Relaxed crystal structures

K4PdAuH8 (C2/m), relaxed in r2SCAN+rVV10:
{"group": "C2/m", "cell": {"a": 9.604, "b": 5.72, "c": 9.748, "beta": 106.79}, "sites": [["K", "4i", 0.1207, 0, 0.3617], ["K", "4i", 0.3724, 0, 0.1155], ["Pd", "2a", 0, 0, 0], ["Au", "2d", 0, 0.5, 0.5], ["H", "8j", 0.1026, 0.204, 0.1004], ["H", "8j", 0.1009, 0.2934, 0.6026]]}

K2Au3 (Immm), relaxed in r2SCAN+rVV10:
{"group": "Immm", "cell": {"a": 4.862, "b": 5.469, "c": 9.89}, "sites": [["K", "4i", 0, 0, 0.1961], ["Au", "4h", 0.5, 0.2459, 0], ["Au", "2d", 0, 0.5, 0]]}

KAu5 (P6/mmm), relaxed in r2SCAN+rVV10:
{"group": "P6/mmm", "cell": {"a": 5.688, "c": 4.488}, "sites": [["K", "1a", 0, 0, 0], ["Au", "2c", "1/3", "2/3", 0], ["Au", "3g", 0.5, 0, 0.5]]}

KPdH2 (P4/mmm), relaxed in r2SCAN+rVV10:
{"group": "P4/mmm", "cell": {"a": 3.57, "c": 4.347}, "sites": [["K", "1d", 0.5, 0.5, 0.5], ["Pd", "1a", 0, 0, 0], ["H", "2f", 0, 0.5, 0]]}

KPdH2 (Cmcm), relaxed in r2SCAN+rVV10:
{"group": "Cmcm", "cell": {"a": 4.571, "b": 15.492, "c": 3.71}, "sites": [["K", "4c", 0, 0.3484, 0.25], ["Pd", "4c", 0, 0.0655, 0.25], ["H", "4c", 0, 0.1741, 0.25], ["H", "4c", 0, 0.9496, 0.25]]}

KPd2H4 (I4/mmm), relaxed in r2SCAN+rVV10:
{"group": "I4/mmm", "cell": {"a": 4.765, "c": 9.306}, "sites": [["K", "2a", 0, 0, 0], ["Pd", "4d", 0, 0.5, 0.25], ["H", "8f", 0.25, 0.25, 0.25]]}

K3Pd3H7 (Pmmm), relaxed in r2SCAN+rVV10:
{"group": "Pmmm", "cell": {"a": 3.572, "b": 3.517, "c": 13.64}, "sites": [["K", "1h", 0.5, 0.5, 0.5], ["K", "2t", 0.5, 0.5, 0.1717], ["Pd", "1a", 0, 0, 0], ["Pd", "2q", 0, 0, 0.3381], ["H", "1e", 0, 0.5, 0], ["H", "2q", 0, 0, 0.1212], ["H", "2s", 0.5, 0, 0.3395], ["H", "2r", 0, 0.5, 0.3397]]}

K3Pd2AuH7 (Pmmm), relaxed in r2SCAN+rVV10:
{"group": "Pmmm", "cell": {"a": 3.568, "b": 3.665, "c": 13.352}, "sites": [["K", "1h", 0.5, 0.5, 0.5], ["K", "2t", 0.5, 0.5, 0.1781], ["Au", "1a", 0, 0, 0], ["Pd", "2q", 0, 0, 0.3383], ["H", "1e", 0, 0.5, 0], ["H", "2q", 0, 0, 0.1241], ["H", "2s", 0.5, 0, 0.3391], ["H", "2r", 0, 0.5, 0.3388]]}

K3Pd2AuH7 (P2/m), relaxed in r2SCAN+rVV10:
{"group": "P2/m", "cell": {"a": 9.23, "b": 3.526, "c": 5.922, "beta": 110.35}, "sites": [["Au", "1a", 0, 0, 0], ["Pd", "2m", 0.3474, 0, 0.724], ["K", "1f", 0, 0.5, 0.5], ["K", "2n", 0.3336, 0.5, 0.2074], ["H", "1d", 0.5, 0, 0], ["H", "2n", 0.345, 0.5, 0.7066], ["H", "2m", 0.2181, 0, 0.4545], ["H", "2m", 0.8596, 0, 0.1168]]}

K3Pd2AuH7 (P4/mmm), relaxed in r2SCAN+rVV10:
{"group": "P4/mmm", "cell": {"a": 3.788, "c": 11.442}, "sites": [["K", "1d", 0.5, 0.5, 0.5], ["K", "2h", 0.5, 0.5, 0.172], ["Au", "1a", 0, 0, 0], ["Pd", "2g", 0, 0, 0.3378], ["H", "1b", 0, 0, 0.5], ["H", "2g", 0, 0, 0.1515], ["H", "4i", 0, 0.5, 0.3359]]}
